Relaxed structures from a DFT study of the aqueous cleavage of the Si-Si bond of SiH2(SiH3)-SiH3 (a cluster model of silicon) by acid hydrolysis with H3O⁺; 3 further explicit waters

They can include metastable forms and fragments. Learned potentials proposed many of the starting structures.

The reactants' complex (17 H, 4 O and 3 Si atoms, charge +1, singlet), relaxed in B3LYP-D4 in a continuum of water:
24
pbc="F F F"
Si 0.02 -2.652 0.633
Si 0.323 -1.462 -1.368
Si -1.689 -0.473 -2.063
O 0.437 1.87 1.09
O -1.878 1.006 1.808
O 2.245 0.117 1.644
O 0.426 2.458 -1.42
H -0.9 -3.796 0.396
H 1.308 -3.184 1.151
H -0.585 -1.777 1.671
H 1.367 -0.417 -1.186
H 0.799 -2.399 -2.425
H -1.504 0.301 -3.318
H -2.702 -1.534 -2.313
H -2.215 0.436 -1.014
H 1.157 1.172 1.288
H 0.439 2.087 0.091
H -0.478 1.499 1.362
H -1.987 1.075 2.77
H -1.99 0.062 1.609
H 2.724 -0.175 0.851
H 2.927 0.475 2.234
H 0.684 3.382 -1.573
H 1.071 1.93 -1.918

The products' complex (17 H, 4 O and 3 Si atoms, charge +1, singlet), relaxed in B3LYP-D4 in a continuum of water:
24
pbc="F F F"
Si 2.316 0.465 -2.054
Si 0.175 1.441 -2.039
Si 0.425 -2.48 0.117
O 0.53 1.188 1.85
O -1.702 -0.273 2.532
O -0.602 1.211 -0.576
O -2.664 -0.004 0.259
H 2.233 -1.019 -2.072
H 3.047 0.915 -3.269
H 3.08 0.885 -0.85
H 0.286 2.897 -2.319
H -0.715 0.83 -3.056
H -0.432 -1.987 -0.987
H 1.364 -3.503 -0.407
H 1.197 -1.352 0.69
H 1.37 0.7 1.893
H -0.875 0.261 2.44
H 0.704 2.042 2.279
H -2.322 -0.164 1.261
H -2.225 0.159 3.228
H -0.1 1.272 0.283
H -1.874 0.471 -0.203
H -0.426 -3.085 1.171
H -2.789 -0.869 -0.17
